Relaxed structures: F-43m BeTe(100) on Fm-3m BaS(100)

10 cells of BeTe(100) on 8 of BaS(100), with [02-1] along [001]; the film is strained by +1.2% and +1.2% in the plane and −1.0% along its normal. The learned potential PET-MAD placed the film on the substrate, for up to three pairs of terminations. DFT then relaxed up to 6 Å on each side of the interface, with the rest of the substrate held and the rest of the film rigid, and the same atoms of each slab alone.

The interface (48 Ba, 70 Be, 48 S and 70 Te atoms), relaxed in r2SCAN+rVV10:
236
Lattice="9.034 9.034 0 -9.034 9.034 0 0 0 50.4" pbc="T T F"
S 0.002 0.002 7.185
Ba -2.255 2.259 7.179
S -4.515 4.519 7.185
S 0.002 4.519 7.185
S 4.519 4.519 7.185
Ba -6.772 6.776 7.179
Ba -2.255 6.776 7.179
Ba 2.262 6.776 7.179
S -4.515 9.036 7.185
S 0.002 9.036 7.185
S 4.519 9.036 7.185
Ba -6.772 11.293 7.179
Ba -2.255 11.293 7.179
Ba 2.262 11.293 7.179
S 0.002 13.553 7.185
Ba -2.255 15.81 7.179
Ba 0.004 0.004 10.319
S -2.257 2.264 10.311
S 2.26 2.264 10.311
Ba -4.513 4.521 10.319
Ba 0.004 4.521 10.319
Ba 4.521 4.521 10.319
S -6.774 6.781 10.311
S -2.257 6.781 10.311
S 2.26 6.781 10.311
S 6.777 6.781 10.311
Ba -4.513 9.038 10.319
Ba 0.004 9.038 10.319
Ba 4.521 9.038 10.319
S -2.257 11.298 10.311
S 2.26 11.298 10.311
Ba 0.004 13.555 10.319
S 0 0 13.527
Ba -2.259 2.259 13.527
Ba 2.259 2.259 13.527
S -4.517 4.517 13.527
S 0 4.517 13.527
S 4.517 4.517 13.527
Ba -6.775 6.775 13.527
Ba -2.259 6.776 13.527
Ba 2.259 6.776 13.527
Ba 6.775 6.775 13.527
S -4.517 9.034 13.527
S 0 9.034 13.527
S 4.517 9.034 13.527
Ba -2.259 11.293 13.527
Ba 2.259 11.293 13.527
S 0 13.551 13.527
Ba 0 0 16.721
S -2.259 2.259 16.721
S 2.259 2.259 16.721
Ba -4.517 4.517 16.721
Ba 0 4.517 16.721
Ba 4.517 4.517 16.721
S -6.775 6.775 16.721
S -2.259 6.776 16.721
S 2.259 6.776 16.721
S 6.775 6.775 16.721
Ba -4.517 9.034 16.721
Ba 0 9.034 16.721
Ba 4.517 9.034 16.721
S -2.259 11.293 16.721
S 2.259 11.293 16.721
Ba 0 13.551 16.721
S -4.545 9.036 19.824
Ba -2.207 2.321 19.861
Ba 2.238 2.299 19.895
Ba -2.258 6.747 19.894
S 4.561 9.001 19.88
Ba -2.302 11.263 19.934
Ba 2.259 11.295 19.895
S 4.505 13.542 19.901
Ba 2.214 15.75 19.87
Ba -2.212 15.802 19.949
S -0.003 18.061 19.932
S 0.061 4.588 19.983
Ba 2.266 6.81 19.952
S -0.012 9.042 19.978
S -0.071 13.483 20.026
S 4.541 4.566 20.052
S 2.244 2.296 22.924
S -2.221 2.382 22.867
S -2.259 6.845 22.912
Ba -4.73 8.831 22.899
S 2.255 11.16 22.925
S 2.19 15.666 22.902
Ba 4.675 9.249 22.983
Ba 0.112 0.118 23.157
Ba -4.516 4.523 23.179
Ba -0.076 9.029 23.2
Ba 4.399 4.464 23.301
S -2.575 11.121 23.277
Ba 0.196 13.405 23.324
S -2.086 15.862 23.261
Ba -0.085 4.528 23.379
S 2.459 6.976 23.374
Be 2.469 7.698 25.25
Be -2.816 10.546 25.186
Be -1.654 15.726 25.196
Te -4.67 9.324 26.287
Te 2.353 12.806 26.331
Te 0.444 16.421 26.283
Te -1.353 1.878 26.36
Te 2.418 3.83 26.403
Te -2.904 5.607 26.361
Te 0.455 7.286 26.42
Te 4.147 9.066 26.36
Te -0.936 11.061 26.462
Te -3.169 14.456 26.467
Be 0.775 2.355 27.021
Be -5.017 5.143 27.087
Be -3.751 7.516 27.688
Be 3.235 10.916 27.744
Be -5.586 11.062 27.74
Be 1.348 14.594 27.706
Be -2.15 3.749 27.833
Be 5.046 7.312 27.819
Be 8.564 9.096 27.769
Be -0.262 9.164 27.834
Be -2.065 12.771 27.84
Be 1.476 5.576 27.863
Te -5.723 6.504 29.12
Te -7.542 10.094 29.146
Te -0.346 4.657 29.245
Te 6.852 8.245 29.238
Te -2.086 8.3 29.241
Te 1.509 10.069 29.24
Te 5.069 11.84 29.191
Te -3.89 11.893 29.249
Te -0.308 13.711 29.245
Te 3.27 6.458 29.261
Be 0.576 2.871 30.621
Be 4.2 4.66 30.616
Be -1.23 6.481 30.625
Be -6.644 8.285 30.627
Be 2.397 8.273 30.625
Be -3.019 10.082 30.616
Be 5.996 10.061 30.619
Be 0.592 11.881 30.606
Be 4.2 13.669 30.591
Be -1.237 15.499 30.613
Te -1.224 1.948 32.007
Te 2.39 3.755 32.007
Te -3.03 5.562 32.007
Te 0.583 7.369 32.007
Te -4.837 9.176 32.007
Te 4.197 9.176 32.007
Te -1.224 10.982 32.007
Te 2.39 12.789 32.007
Te -3.03 14.596 32.007
Te 0.583 16.403 32.007
Be -2.127 3.755 33.404
Be 1.487 5.562 33.404
Be -3.934 7.369 33.404
Be 5.1 7.369 33.404
Be -0.32 9.176 33.404
Be 8.714 9.176 33.404
Be -5.74 10.982 33.404
Be 3.293 10.982 33.404
Be -2.127 12.789 33.404
Be 1.487 14.596 33.404
Te -0.32 4.659 34.801
Te -5.74 6.465 34.801
Te 3.293 6.465 34.801
Te -2.127 8.272 34.801
Te 6.907 8.272 34.801
Te -7.547 10.079 34.801
Te 1.487 10.079 34.801
Te -3.934 11.886 34.801
Te 5.1 11.886 34.801
Te -0.32 13.693 34.801
Be 0.583 2.852 36.198
Be 4.197 4.659 36.198
Be -1.224 6.465 36.198
Be -6.644 8.272 36.198
Be 2.39 8.272 36.198
Be -3.03 10.079 36.198
Be 6.004 10.079 36.198
Be 0.583 11.886 36.198
Be 4.197 13.693 36.198
Be -1.223 15.499 36.198
Te -1.224 1.948 37.595
Te 2.39 3.755 37.595
Te -3.03 5.562 37.595
Te 0.583 7.369 37.595
Te -4.837 9.176 37.595
Te 4.197 9.176 37.595
Te -1.224 10.982 37.595
Te 2.39 12.789 37.595
Te -3.03 14.596 37.595
Te 0.583 16.403 37.595
Be -2.127 3.755 38.993
Be 1.487 5.562 38.993
Be -3.934 7.369 38.993
Be 5.1 7.369 38.993
Be -0.32 9.176 38.993
Be 8.714 9.176 38.993
Be -5.74 10.982 38.993
Be 3.293 10.982 38.993
Be -2.127 12.789 38.993
Be 1.487 14.596 38.993
Te -0.327 4.654 40.383
Te -5.748 6.46 40.383
Te 3.303 6.467 40.382
Te -2.118 8.274 40.382
Te 6.9 8.267 40.383
Te -7.538 10.081 40.382
Te 1.479 10.074 40.383
Te -3.941 11.881 40.383
Te 5.11 11.887 40.382
Te -0.311 13.694 40.382
Be 0.586 2.851 41.813
Be 4.199 4.659 41.812
Be -1.222 6.466 41.812
Be -6.642 8.273 41.812
Be 2.393 8.272 41.813
Be -3.027 10.078 41.813
Be 6.006 10.08 41.812
Be 0.585 11.887 41.812
Be 4.2 13.692 41.813
Be -1.221 15.499 41.813
Be -2.106 3.765 43.192
Be 5.121 7.379 43.192
Be -0.299 9.186 43.192
Be -5.72 10.992 43.192
Be 1.507 14.606 43.192
Te -1.137 1.774 43.27
Te 2.304 3.93 43.268
Te -3.116 5.737 43.268
Te 0.67 7.194 43.27
Te -4.751 9.001 43.27
Te 4.111 9.351 43.268
Te -1.309 11.158 43.268
Te 2.477 12.615 43.27
Te -2.944 14.422 43.27
Te 0.498 16.578 43.268

The strained slab of F-43m BeTe(100) alone (70 Be and 70 Te atoms), relaxed in r2SCAN+rVV10:
140
Lattice="9.034 9.034 0 -9.034 9.034 0 0 0 30.24" pbc="T T F"
Te -1.34 1.895 6.646
Te 2.501 3.795 6.646
Te -2.912 5.619 6.646
Be 2.386 8.281 6.601
Be -2.998 10.075 6.595
Te 2.281 12.754 6.647
Be -1.249 15.506 6.598
Te 0.413 7.269 6.653
Te -4.986 9.094 6.664
Te 4.367 9.28 6.653
Te -1.025 11.08 6.654
Te -3.225 14.505 6.653
Te 0.737 16.49 6.662
Be 0.747 2.506 7.231
Be -5.003 5.014 7.226
Be -2.126 3.757 8.108
Be 1.494 5.537 8.115
Be -3.855 7.373 8.097
Be 5.082 7.375 8.12
Be -0.3 9.173 8.119
Be 8.637 9.175 8.097
Be -5.689 11.03 8.098
Be 3.289 11.012 8.116
Be -2.127 12.792 8.118
Be 1.435 14.555 8.097
Te -0.325 4.665 9.546
Te -5.724 6.439 9.524
Te 3.283 6.471 9.541
Te -7.562 10.109 9.525
Te 1.497 10.079 9.541
Te 5.107 11.884 9.547
Te -2.112 8.289 9.552
Te 6.893 8.259 9.552
Te -3.917 11.886 9.554
Te -0.335 13.697 9.553
Be 0.57 2.883 10.945
Be 4.197 4.668 10.926
Be -1.222 6.475 10.936
Be -6.643 8.273 10.943
Be 2.39 8.275 10.929
Be -3.022 10.084 10.933
Be 6.003 10.074 10.936
Be 0.583 11.882 10.927
Be 4.211 13.666 10.945
Be -1.232 15.499 10.933
Te -1.223 1.951 12.326
Te 2.39 3.758 12.326
Te -3.03 5.564 12.326
Te 0.584 7.371 12.326
Te -4.837 9.178 12.326
Te 4.197 9.178 12.326
Te -1.223 10.985 12.326
Te 2.39 12.792 12.326
Te -3.03 14.598 12.326
Te 0.584 16.405 12.326
Be -2.127 3.758 13.723
Be 1.487 5.564 13.723
Be -3.933 7.371 13.723
Be 5.101 7.371 13.723
Be -0.32 9.178 13.723
Be 8.714 9.178 13.723
Be -5.74 10.985 13.723
Be 3.294 10.985 13.723
Be -2.127 12.792 13.723
Be 1.487 14.598 13.723
Te -0.32 4.661 15.12
Te -5.74 6.468 15.12
Te 3.294 6.468 15.12
Te -2.127 8.275 15.12
Te 6.907 8.275 15.12
Te -7.547 10.081 15.12
Te 1.487 10.081 15.12
Te -3.933 11.888 15.12
Te 5.1 11.888 15.12
Te -0.32 13.695 15.12
Be 0.583 2.854 16.517
Be 4.197 4.661 16.517
Be -1.223 6.468 16.517
Be -6.644 8.275 16.517
Be 2.39 8.275 16.517
Be -3.03 10.081 16.517
Be 6.004 10.081 16.517
Be 0.583 11.888 16.517
Be 4.197 13.695 16.517
Be -1.223 15.502 16.517
Te -1.223 1.951 17.914
Te 2.39 3.758 17.914
Te -3.03 5.564 17.914
Te 0.584 7.371 17.914
Te -4.837 9.178 17.914
Te 4.197 9.178 17.914
Te -1.223 10.985 17.914
Te 2.39 12.792 17.914
Te -3.03 14.598 17.914
Te 0.584 16.405 17.914
Be -2.127 3.758 19.311
Be 1.487 5.564 19.311
Be -3.933 7.371 19.311
Be 5.101 7.371 19.311
Be -0.32 9.178 19.311
Be 8.714 9.178 19.311
Be -5.74 10.985 19.311
Be 3.294 10.985 19.311
Be -2.127 12.792 19.311
Be 1.487 14.598 19.311
Te -0.327 4.656 20.702
Te -5.748 6.463 20.702
Te 3.303 6.469 20.701
Te -2.117 8.276 20.701
Te 6.9 8.269 20.702
Te -7.538 10.083 20.701
Te 1.48 10.076 20.702
Te -3.941 11.883 20.702
Te 5.11 11.89 20.701
Te -0.311 13.697 20.701
Be 0.586 2.853 22.132
Be 4.199 4.662 22.131
Be -1.221 6.469 22.131
Be -6.642 8.275 22.131
Be 2.393 8.274 22.132
Be -3.027 10.081 22.132
Be 6.006 10.082 22.131
Be 0.585 11.889 22.131
Be 4.2 13.694 22.132
Be -1.22 15.501 22.132
Be -2.106 3.767 23.511
Be 5.121 7.381 23.511
Be -0.299 9.188 23.511
Be -5.72 10.995 23.511
Be 1.508 14.608 23.511
Te -1.137 1.776 23.589
Te 2.305 3.933 23.587
Te -3.116 5.74 23.587
Te 0.67 7.197 23.589
Te -4.75 9.004 23.589
Te 4.111 9.353 23.587
Te -1.309 11.16 23.587
Te 2.477 12.617 23.589
Te -2.944 14.424 23.589
Te 0.498 16.58 23.587

The interface (48 Ba, 70 Be, 48 S and 70 Te atoms), relaxed in r2SCAN+rVV10:
236
Lattice="9.034 9.034 0 -9.034 9.034 0 0 0 53.76" pbc="T T F"
S 0.002 0.002 7.296
Ba -2.255 2.259 7.29
S -4.515 4.519 7.296
S 0.002 4.519 7.296
S 4.519 4.519 7.296
Ba -6.772 6.776 7.29
Ba -2.255 6.776 7.29
Ba 2.262 6.776 7.29
S -4.515 9.036 7.296
S 0.002 9.036 7.296
S 4.519 9.036 7.296
Ba -6.772 11.293 7.29
Ba -2.255 11.293 7.29
Ba 2.262 11.293 7.29
S 0.002 13.553 7.296
Ba -2.255 15.81 7.29
Ba 0.004 0.004 10.43
S -2.257 2.264 10.421
S 2.26 2.264 10.421
Ba -4.513 4.521 10.43
Ba 0.004 4.521 10.43
Ba 4.521 4.521 10.43
S -6.774 6.781 10.421
S -2.257 6.781 10.421
S 2.26 6.781 10.421
S 6.777 6.781 10.421
Ba -4.513 9.038 10.43
Ba 0.004 9.038 10.43
Ba 4.521 9.038 10.43
S -2.257 11.298 10.421
S 2.26 11.298 10.421
Ba 0.004 13.555 10.43
S 0 0 13.638
Ba -2.259 2.259 13.638
Ba 2.259 2.259 13.638
S -4.517 4.517 13.638
S 0 4.517 13.638
S 4.517 4.517 13.638
Ba -6.775 6.775 13.638
Ba -2.259 6.776 13.638
Ba 2.259 6.776 13.638
Ba 6.775 6.775 13.638
S -4.517 9.034 13.638
S 0 9.034 13.638
S 4.517 9.034 13.638
Ba -2.259 11.293 13.638
Ba 2.259 11.293 13.638
S 0 13.551 13.638
Ba 0 0 16.832
S -2.259 2.259 16.832
S 2.259 2.259 16.832
Ba -4.517 4.517 16.832
Ba 0 4.517 16.832
Ba 4.517 4.517 16.832
S -6.775 6.775 16.832
S -2.259 6.776 16.832
S 2.259 6.776 16.832
S 6.775 6.775 16.832
Ba -4.517 9.034 16.832
Ba 0 9.034 16.832
Ba 4.517 9.034 16.832
S -2.259 11.293 16.832
S 2.259 11.293 16.832
Ba 0 13.551 16.832
S 0.002 4.507 20.03
Ba -2.256 6.772 20.034
Ba 2.263 6.769 20.039
Ba -6.769 11.286 20.041
Ba -2.257 11.286 20.021
Ba 2.26 11.287 20.031
Ba 6.772 11.285 20.039
Ba -2.261 15.804 20.037
Ba 2.26 15.804 20.035
S 0 18.065 20.036
S -4.513 9.028 20.059
S 0.005 9.029 20.057
S 4.518 9.031 20.057
S -4.516 13.542 20.063
S -0.002 13.545 20.054
S 4.519 13.546 20.051
S -2.246 11.272 23.134
Ba -0.024 4.494 23.169
Ba 4.489 4.512 23.225
S -2.242 6.773 23.163
S 2.267 6.773 23.171
Ba -9.008 9.046 23.182
Ba -4.515 9.01 23.214
Ba 0.031 9.007 23.211
Ba 4.537 9.028 23.217
S -6.757 11.277 23.189
S 2.245 11.302 23.156
S 6.766 11.283 23.192
Ba 4.513 13.542 23.201
Ba -0.005 13.563 23.199
S -2.264 15.787 23.167
S 2.254 15.803 23.163
Te -4.385 6.448 26.532
Te 2.692 9.979 26.501
Te -2.564 11.839 26.473
Te 1.265 4.717 26.57
Te 7.941 8.064 26.556
Be 1.688 3.257 28.274
Be -3.754 5.104 28.267
Be 0.368 5.948 28.275
Be -5.105 7.72 28.281
Be 3.42 8.714 28.284
Be 7.521 9.516 28.272
Be -1.996 10.575 28.284
Be 2.138 11.313 28.264
Be -3.24 13.067 28.301
Be -0.2 15.907 28.284
Te 0.08 1.881 29.472
Te -1.696 5.497 29.488
Te -7.165 7.307 29.489
Te 1.897 7.317 29.549
Te -3.534 9.121 29.501
Te 5.479 9.125 29.521
Te 0.083 10.926 29.511
Te -5.315 12.704 29.529
Te 3.705 12.727 29.485
Te -1.73 14.516 29.54
Be -0.837 3.677 30.915
Be 2.823 5.499 30.933
Be -2.595 7.321 30.91
Be 6.375 7.296 30.928
Be -8.03 9.126 30.916
Be 0.959 9.115 30.94
Be -4.453 10.894 30.945
Be 4.619 10.943 30.933
Be -0.79 12.732 30.943
Be 2.768 14.519 30.909
Te -2.621 2.792 32.325
Te 0.987 4.589 32.306
Te -4.431 6.402 32.293
Te 4.599 6.401 32.334
Te -0.823 8.209 32.33
Te 8.211 8.212 32.303
Te -6.249 10.01 32.33
Te 2.793 10.024 32.314
Te -2.624 11.816 32.318
Te 0.995 13.632 32.331
Be 1.891 2.788 33.712
Be -3.53 4.595 33.712
Be 0.084 6.402 33.712
Be -5.336 8.209 33.712
Be 3.697 8.209 33.712
Be -1.723 10.015 33.712
Be 7.311 10.015 33.712
Be 1.891 11.822 33.712
Be -3.53 13.629 33.712
Be 0.084 15.436 33.712
Te 0.084 1.885 35.109
Te -1.723 5.498 35.109
Te -7.143 7.305 35.109
Te 1.891 7.305 35.109
Te -3.53 9.112 35.109
Te 5.504 9.112 35.109
Te 0.084 10.919 35.109
Te -5.337 12.726 35.109
Te 3.697 12.726 35.109
Te -1.723 14.532 35.109
Be -0.819 3.692 36.506
Be 2.794 5.498 36.506
Be -2.626 7.305 36.506
Be 6.408 7.305 36.506
Be -8.047 9.112 36.506
Be 0.987 9.112 36.506
Be -4.433 10.919 36.506
Be 4.601 10.919 36.506
Be -0.82 12.726 36.506
Be 2.794 14.532 36.506
Te -2.626 2.788 37.903
Te 0.987 4.595 37.903
Te -4.433 6.402 37.903
Te 4.601 6.402 37.903
Te -0.82 8.209 37.903
Te -6.24 10.015 37.903
Te 2.794 10.015 37.903
Te -2.626 11.822 37.903
Te 0.987 13.629 37.903
Te -0.82 17.243 37.903
Be 1.891 2.788 39.3
Be -3.53 4.595 39.3
Be 0.084 6.402 39.3
Be -5.336 8.209 39.3
Be 3.697 8.209 39.3
Be -1.723 10.015 39.3
Be 7.311 10.015 39.3
Be 1.891 11.822 39.3
Be -3.53 13.629 39.3
Be 0.084 15.436 39.3
Te 0.084 1.885 40.697
Te -1.723 5.498 40.697
Te -7.143 7.305 40.697
Te 1.891 7.305 40.697
Te -3.53 9.112 40.697
Te 5.504 9.112 40.697
Te 0.084 10.919 40.697
Te -5.337 12.726 40.697
Te 3.697 12.726 40.697
Te -1.723 14.532 40.697
Be -0.807 3.666 42.088
Be 2.779 5.527 42.087
Be -2.641 7.333 42.087
Be 6.42 7.28 42.088
Be -8.061 9.14 42.087
Be 1 9.086 42.088
Be -4.421 10.893 42.088
Be 4.586 10.947 42.087
Be -0.834 12.754 42.087
Be 2.806 14.507 42.088
Te -2.629 2.789 43.499
Te 0.986 4.596 43.499
Te -4.434 6.403 43.499
Te 4.598 6.403 43.499
Te -0.822 8.21 43.499
Te -6.242 10.016 43.499
Te 2.793 10.017 43.499
Te -2.627 11.824 43.499
Te 0.985 13.63 43.499
Te -0.82 17.244 43.499
Be 2.388 3.038 44.729
Be -3.033 4.845 44.729
Be -0.422 6.152 44.727
Be -5.842 7.959 44.727
Be 4.194 8.459 44.729
Be 6.806 9.765 44.727
Be -1.226 10.266 44.729
Be 1.385 11.572 44.727
Be -4.035 13.379 44.727
Be 0.581 15.686 44.729
Te 3.693 3.693 46.477
Te -1.727 5.5 46.477
Te -7.148 7.306 46.477
Te 5.5 9.113 46.477
Te 0.08 10.92 46.477

The strained slab of F-43m BeTe(100) alone (70 Be and 70 Te atoms), relaxed in r2SCAN+rVV10:
140
Lattice="9.034 9.034 0 -9.034 9.034 0 0 0 33.6" pbc="T T F"
Te 0.988 4.591 6.82
Te -4.432 6.399 6.82
Te 2.794 10.012 6.821
Te -2.626 11.819 6.821
Te -0.819 17.239 6.821
Be 1.648 3.272 8.553
Be -3.772 5.079 8.553
Be 0.328 5.911 8.553
Be -5.092 7.718 8.553
Be 3.454 8.693 8.553
Be 7.555 9.525 8.553
Be -1.967 10.5 8.553
Be 2.134 11.332 8.553
Be -3.286 13.139 8.553
Be -0.159 15.92 8.553
Te 0.084 1.881 9.799
Te -1.722 5.496 9.8
Te -7.143 7.303 9.8
Te 1.89 7.302 9.8
Te -3.53 9.109 9.8
Te 5.504 9.109 9.8
Te 0.084 10.916 9.8
Te -5.336 12.723 9.799
Te 3.698 12.723 9.799
Te -1.723 14.53 9.799
Be -0.842 3.677 11.217
Be 2.817 5.507 11.217
Be -2.603 7.314 11.218
Be 6.384 7.291 11.218
Be -8.024 9.121 11.218
Be 0.964 9.098 11.218
Be -4.456 10.905 11.218
Be 4.624 10.928 11.218
Be -0.796 12.735 11.217
Be 2.771 14.518 11.217
Te -2.626 2.785 12.616
Te 0.987 4.592 12.596
Te -4.434 6.399 12.596
Te 4.6 6.399 12.616
Te -0.82 8.206 12.616
Te -6.24 10.013 12.616
Te 2.794 10.013 12.595
Te -2.626 11.82 12.596
Te 0.987 13.626 12.616
Te -0.82 17.239 12.595
Be 1.89 2.785 13.997
Be -3.531 4.592 13.997
Be 0.083 6.399 13.997
Be -5.338 8.206 13.997
Be 3.697 8.206 13.997
Be -1.724 10.012 13.997
Be 7.31 10.012 13.997
Be 1.89 11.819 13.997
Be -3.531 13.626 13.997
Be 0.083 15.433 13.997
Te 0.083 1.882 15.394
Te -1.724 5.495 15.394
Te -7.144 7.302 15.394
Te 1.89 7.302 15.394
Te -3.531 9.109 15.394
Te 5.503 9.109 15.394
Te 0.083 10.916 15.394
Te -5.338 12.723 15.394
Te 3.697 12.723 15.394
Te -1.724 14.529 15.394
Be -0.821 3.689 16.791
Be 2.793 5.495 16.791
Be -2.627 7.302 16.791
Be 6.407 7.302 16.791
Be -8.048 9.109 16.791
Be 0.986 9.109 16.791
Be -4.434 10.916 16.791
Be 4.6 10.916 16.791
Be -0.821 12.723 16.791
Be 2.793 14.529 16.791
Te -2.627 2.785 18.189
Te 0.986 4.592 18.189
Te -4.434 6.399 18.189
Te 4.6 6.399 18.189
Te -0.82 8.206 18.189
Te -6.241 10.012 18.189
Te 2.793 10.012 18.189
Te -2.627 11.819 18.189
Te 0.986 13.626 18.189
Te -0.82 17.24 18.189
Be 1.89 2.785 19.586
Be -3.531 4.592 19.586
Be 0.083 6.399 19.586
Be -5.338 8.206 19.586
Be 3.697 8.206 19.586
Be -1.724 10.012 19.586
Be 7.31 10.012 19.586
Be 1.89 11.819 19.586
Be -3.531 13.626 19.586
Be 0.083 15.433 19.586
Te 0.083 1.882 20.983
Te -1.724 5.495 20.983
Te -7.144 7.302 20.983
Te 1.89 7.302 20.983
Te -3.531 9.109 20.983
Te 5.503 9.109 20.983
Te 0.083 10.916 20.983
Te -5.338 12.723 20.983
Te 3.697 12.723 20.983
Te -1.724 14.529 20.983
Be -0.808 3.663 22.373
Be 2.778 5.524 22.372
Be -2.642 7.33 22.372
Be 6.419 7.277 22.373
Be -8.062 9.137 22.372
Be 0.999 9.083 22.373
Be -4.422 10.89 22.373
Be 4.585 10.944 22.372
Be -0.835 12.751 22.372
Be 2.805 14.504 22.373
Te -2.63 2.786 23.784
Te 0.986 4.593 23.785
Te -4.435 6.4 23.785
Te 4.597 6.4 23.784
Te -0.823 8.207 23.784
Te -6.244 10.013 23.784
Te 2.792 10.014 23.785
Te -2.628 11.821 23.785
Te 0.984 13.627 23.784
Te -0.821 17.241 23.785
Be 2.387 3.035 25.014
Be -3.034 4.842 25.014
Be -0.423 6.149 25.012
Be -5.843 7.956 25.012
Be 4.194 8.456 25.014
Be 6.805 9.762 25.012
Be -1.227 10.263 25.014
Be 1.384 11.569 25.012
Be -4.036 13.376 25.012
Be 0.58 15.683 25.014
Te -1.728 5.497 26.763
Te -7.149 7.303 26.763
Te 5.499 9.11 26.763
Te 0.079 10.917 26.763
Te -5.342 12.724 26.763
